Relaxed surfaces of NiCuZn2 (Fm-3m)

Miller indices refer to the conventional cell with roughly a = 5.8 Å. A slab's termination, or an adsorbate's site, needn't be the most stable one. Unless it was free, the lattice is the bulk crystal's, which may come from another functional.

A (110) slab (7 Cu, 7 Ni and 14 Zn atoms), relaxed in r2SCAN:
28
Lattice="4.0775 0 0 0 5.7665 0 0 0 26.3726" pbc="T T F"
Zn 2.039 1.395 6.962
Zn 2.039 4.372 6.962
Ni 0 0 7.232
Cu 0 2.883 7.158
Ni 2.039 2.883 9.038
Cu 2.039 0 9.091
Zn 0 1.452 9.159
Zn 0 4.315 9.159
Zn 2.039 1.451 11.132
Zn 2.039 4.315 11.132
Ni 0 0 11.157
Cu 0 2.883 11.166
Cu 2.039 0 13.186
Zn 0 1.443 13.186
Ni 2.039 2.883 13.186
Zn 0 4.323 13.186
Ni 0 0 15.215
Zn 2.039 1.451 15.241
Cu 0 2.883 15.206
Zn 2.039 4.315 15.241
Zn 0 1.452 17.213
Zn 0 4.315 17.213
Cu 2.039 0 17.281
Ni 2.039 2.883 17.334
Ni 0 0 19.141
Cu 0 2.883 19.215
Zn 2.039 1.395 19.411
Zn 2.039 4.372 19.411

A (111) slab (10 Cu, 10 Ni and 20 Zn atoms), relaxed in r2SCAN:
40
Lattice="4.0775 0 0 0 7.0625 0 0 0 30.7865" pbc="T T F"
Cu 0 2.262 7.411
Zn 2.039 0.939 7.814
Zn 0 4.682 7.951
Ni 2.039 3.317 8.63
Ni 0 0.016 8.833
Zn 2.039 5.756 9.264
Zn 0 2.365 9.753
Cu 2.039 1.04 10.361
Cu 0 4.791 10.437
Zn 2.039 3.488 11.152
Zn 0 0.031 11.296
Ni 2.039 5.858 11.941
Ni 0 2.387 12.151
Zn 2.039 1.151 12.883
Zn 0 4.744 12.91
Cu 0 0.021 13.749
Cu 2.039 3.526 13.676
Zn 2.039 5.877 14.536
Zn 0 2.369 14.59
Ni 2.039 1.177 15.393
Ni 0 4.708 15.393
Zn 2.039 3.54 16.25
Zn 0 7.048 16.197
Cu 0 2.333 17.037
Cu 2.039 5.891 17.111
Zn 2.039 1.203 17.903
Zn 0 4.673 17.876
Ni 0 7.03 18.636
Ni 2.039 3.558 18.846
Zn 0 2.323 19.491
Zn 2.039 5.928 19.634
Cu 0 4.626 20.35
Cu 2.039 1.314 20.425
Zn 0 7.051 21.034
Zn 2.039 3.661 21.522
Ni 0 2.338 21.954
Ni 2.039 6.1 22.156
Zn 0 4.734 22.836
Zn 2.039 1.415 22.973
Cu 0 0.092 23.375

A (331) slab (16 Cu, 16 Ni and 32 Zn atoms), relaxed in r2SCAN:
64
Lattice="4.0775 0 0 0 17.7736 0 0 0 24.7234" pbc="T T F"
Zn 2.039 1.108 7.352
Cu 0 2.483 7.374
Zn 0 10.274 7.508
Zn 0 7.529 7.896
Ni 2.039 8.86 7.856
Zn 2.039 16.287 7.966
Ni 0 17.688 8.017
Cu 2.039 6.156 8.315
Zn 2.039 13.559 8.541
Zn 0 4.639 8.584
Cu 0 14.966 8.581
Ni 2.039 3.163 8.873
Zn 2.039 10.933 9.086
Ni 0 12.313 9.158
Zn 0 1.796 9.612
Cu 2.039 0.341 9.767
Cu 0 9.437 9.767
Zn 2.039 7.947 9.998
Ni 0 6.526 10.251
Ni 2.039 15.37 10.349
Zn 0 16.787 10.252
Zn 2.039 5.077 10.509
Cu 2.039 12.631 10.931
Zn 0 14.045 10.93
Cu 0 3.767 11.074
Zn 2.039 2.312 11.309
Zn 0 11.289 11.449
Ni 2.039 9.893 11.463
Ni 0 0.9 11.874
Zn 0 8.437 12.017
Zn 2.039 17.236 12.1
Cu 2.039 6.967 12.174
Cu 0 15.952 12.549
Zn 0 5.682 12.623
Zn 2.039 14.481 12.707
Ni 2.039 4.245 12.849
Zn 2.039 11.629 13.274
Ni 0 13.026 13.26
Zn 0 2.833 13.415
Cu 2.039 1.378 13.65
Zn 2.039 8.874 13.794
Cu 0 10.287 13.792
Zn 0 0.068 14.214
Ni 0 7.549 14.374
Zn 2.039 6.132 14.471
Ni 2.039 16.393 14.472
Zn 0 14.971 14.725
Cu 0 4.804 14.956
Cu 2.039 13.481 14.956
Zn 2.039 3.349 15.111
Ni 2.039 10.606 15.565
Zn 0 11.986 15.637
Ni 0 1.982 15.85
Zn 2.039 0.506 16.139
Cu 2.039 7.953 16.143
Zn 0 9.36 16.183
Cu 0 16.762 16.409
Ni 2.039 5.23 16.707
Zn 0 6.631 16.757
Zn 2.039 15.39 16.827
Ni 0 14.058 16.868
Zn 2.039 12.644 17.215
Cu 2.039 2.662 17.349
Zn 0 4.037 17.371

A (211) slab (9 Cu, 9 Ni and 18 Zn atoms), relaxed in r2SCAN:
36
Lattice="4.0775 0 0 0 9.9879 0 0 0 23.5567" pbc="T T F"
Zn 0 2.432 7.176
Zn 0 7.474 7.177
Cu 0 5.029 7.287
Ni 0 0.004 7.353
Cu 2.039 1.399 8.141
Zn 2.039 3.967 8.092
Zn 2.039 8.926 8.054
Ni 2.039 6.446 8.206
Ni 0 3.394 9.414
Zn 0 0.884 9.522
Zn 0 5.885 9.511
Cu 0 8.399 9.478
Zn 2.039 2.452 10.543
Cu 2.039 4.932 10.547
Zn 2.039 7.452 10.582
Ni 2.039 9.934 10.603
Zn 0 4.158 11.749
Cu 0 1.665 11.778
Ni 0 6.659 11.778
Zn 0 9.159 11.807
Zn 2.039 0.877 13.013
Ni 2.039 3.383 12.953
Zn 2.039 5.865 12.975
Cu 2.039 8.385 13.01
Zn 0 2.445 14.035
Zn 0 7.432 14.046
Cu 0 4.918 14.079
Ni 0 9.923 14.142
Cu 2.039 1.931 15.416
Ni 2.039 6.872 15.35
Zn 2.039 4.392 15.502
Zn 2.039 9.35 15.465
Ni 0 3.325 16.204
Cu 0 8.288 16.27
Zn 0 0.897 16.381
Zn 0 5.843 16.379
